Relaxed surfaces of TiW (Cmmm)

Miller indices refer to the conventional cell with roughly a = 3.2 Å, b = 4.5 Å, c = 4.5 Å. A slab's termination, or an adsorbate's site, needn't be the most stable one. Unless it was free, the lattice is the bulk crystal's, which may come from another functional.

A (010) slab (4 Ti and 4 W atoms), relaxed in RPBE:
8
Lattice="3.1955 0 0 0 4.5174 0 0 0 21.5923" pbc="T T F"
Ti 0 0 7.332
W 1.598 2.259 7.584
Ti 1.598 0 9.606
W 0 2.259 9.662
W 1.598 2.259 11.931
Ti 0 0 11.986
W 0 2.259 14.009
Ti 1.598 0 14.26

A (010) slab with N added as an adsorbate (1 N, 16 Ti and 16 W atoms), relaxed in RPBE with the first 16 atoms held:
33
Lattice="6.391 4.5174 0 -6.391 4.5174 0 0 0 21.5923" pbc="T T F"
Ti 0 0 6.082
Ti -3.196 4.517 6.082
Ti 0 4.517 6.082
Ti 3.196 4.517 6.082
W -1.598 2.259 6.334
W 1.598 2.259 6.334
W -1.598 6.776 6.334
W 1.598 6.776 6.334
W -3.196 2.259 8.412
W 0 2.259 8.412
W 3.196 2.259 8.412
Ti -4.793 4.517 8.356
Ti -1.598 4.517 8.356
Ti 1.598 4.517 8.356
Ti 4.793 4.517 8.356
W 0 6.776 8.412
W -1.593 2.266 10.672
W 1.593 2.251 10.672
Ti 0.077 4.517 10.711
Ti 6.314 4.517 10.711
W -1.593 6.768 10.672
W 1.593 6.784 10.672
Ti -3.196 4.517 10.844
Ti 3.196 4.517 10.771
W 0 2.259 12.748
W -3.196 2.418 12.733
W -3.196 6.616 12.733
W 0 6.776 12.748
Ti -5.144 4.517 13.132
Ti -1.247 4.517 13.132
Ti 1.711 4.517 13.079
Ti 4.68 4.517 13.079
N -3.196 4.517 13.216

A (010) slab with N added as an adsorbate (1 N, 16 Ti and 16 W atoms), relaxed in RPBE with the first 16 atoms held:
33
Lattice="6.391 4.5174 0 -6.391 4.5174 0 0 0 21.5923" pbc="T T F"
Ti 0 0 6.082
Ti -3.196 4.517 6.082
Ti 0 4.517 6.082
Ti 3.196 4.517 6.082
W -1.598 2.259 6.334
W 1.598 2.259 6.334
W -1.598 6.776 6.334
W 1.598 6.776 6.334
W -3.196 2.259 8.412
W 0 2.259 8.412
W 3.196 2.259 8.412
Ti -4.793 4.517 8.356
Ti -1.598 4.517 8.356
Ti 1.598 4.517 8.356
Ti 4.793 4.517 8.356
W 0 6.776 8.412
W -1.598 2.259 10.618
W 1.627 2.259 10.642
W 1.569 6.776 10.642
W -1.598 6.776 10.711
Ti -0.002 0.017 10.764
Ti -3.193 4.501 10.764
Ti -0.002 4.501 10.764
Ti 3.198 4.534 10.764
W 3.18 2.259 12.739
W 0.016 6.776 12.739
W 0.049 2.259 12.819
W 3.147 6.776 12.819
Ti -4.793 4.517 13.056
Ti 1.598 4.517 13.056
Ti -1.598 4.45 13.153
Ti 4.793 4.585 13.153
N -1.598 2.259 13.894

A (010) slab (16 Ti and 16 W atoms), relaxed in RPBE with the first 16 atoms held:
32
Lattice="6.391 4.5174 0 -6.391 4.5174 0 0 0 21.5923" pbc="T T F"
Ti 0 0 6.082
Ti -3.196 4.517 6.082
Ti 0 4.517 6.082
Ti 3.196 4.517 6.082
W -1.598 2.259 6.334
W 1.598 2.259 6.334
W -1.598 6.776 6.334
W 1.598 6.776 6.334
W -3.196 2.259 8.412
W 0 2.259 8.412
W 3.196 2.259 8.412
Ti -4.793 4.517 8.356
Ti -1.598 4.517 8.356
Ti 1.598 4.517 8.356
Ti 4.793 4.517 8.356
W 0 6.776 8.412
Ti 0 0 10.735
W -1.598 2.259 10.681
W 1.598 2.259 10.681
Ti -3.196 4.517 10.734
Ti 0 4.517 10.735
Ti 3.196 4.517 10.736
W -1.598 6.776 10.681
W 1.598 6.776 10.681
W -3.196 2.258 12.76
W 0 2.259 12.761
W 3.196 2.259 12.76
W 0 6.776 12.761
Ti -4.791 4.517 13.001
Ti -1.6 4.517 13.001
Ti 1.596 4.517 13.003
Ti 4.795 4.517 13.003

A (010) slab with O added as an adsorbate (1 O, 16 Ti and 16 W atoms), relaxed in RPBE with the first 16 atoms held:
33
Lattice="6.391 4.5174 0 -6.391 4.5174 0 0 0 21.5923" pbc="T T F"
Ti 0 0 6.082
Ti -3.196 4.517 6.082
Ti 0 4.517 6.082
Ti 3.196 4.517 6.082
W -1.598 2.259 6.334
W 1.598 2.259 6.334
W -1.598 6.776 6.334
W 1.598 6.776 6.334
W -3.196 2.259 8.412
W 0 2.259 8.412
W 3.196 2.259 8.412
Ti -4.793 4.517 8.356
Ti -1.598 4.517 8.356
Ti 1.598 4.517 8.356
Ti 4.793 4.517 8.356
W 0 6.776 8.412
Ti 0 0.001 10.733
W -1.587 2.274 10.69
W 1.587 2.274 10.69
Ti 0 4.526 10.742
W -1.604 6.771 10.673
W 1.604 6.771 10.673
Ti -3.212 4.517 10.754
Ti 3.212 4.517 10.754
W 0 6.717 12.695
W -3.202 6.765 12.727
W 3.202 6.765 12.727
W 0 2.364 12.83
Ti -1.603 4.516 13.039
Ti 1.603 4.516 13.039
Ti -4.871 4.554 13.156
Ti 4.871 4.554 13.156
O 0 0.745 14.146

A (010) slab with O added as an adsorbate (1 O, 16 Ti and 16 W atoms), relaxed in RPBE with the first 16 atoms held:
33
Lattice="6.391 4.5174 0 -6.391 4.5174 0 0 0 21.5923" pbc="T T F"
Ti 0 0 6.082
Ti -3.196 4.517 6.082
Ti 0 4.517 6.082
Ti 3.196 4.517 6.082
W -1.598 2.259 6.334
W 1.598 2.259 6.334
W -1.598 6.776 6.334
W 1.598 6.776 6.334
W -3.196 2.259 8.412
W 0 2.259 8.412
W 3.196 2.259 8.412
Ti -4.793 4.517 8.356
Ti -1.598 4.517 8.356
Ti 1.598 4.517 8.356
Ti 4.793 4.517 8.356
W 0 6.776 8.412
W 1.601 2.249 10.697
W -1.601 2.268 10.697
Ti -3.196 4.517 10.68
Ti 0.068 4.517 10.708
Ti 3.196 4.517 10.746
Ti 6.323 4.517 10.708
W -1.601 6.767 10.697
W 1.601 6.786 10.697
W -3.196 2.329 12.781
W 0 2.259 12.769
W -3.196 6.706 12.781
W 0 6.776 12.769
Ti 1.709 4.517 13.04
Ti 4.682 4.517 13.04
Ti -5.015 4.517 13.074
Ti -1.376 4.517 13.074
O -3.196 4.517 13.742
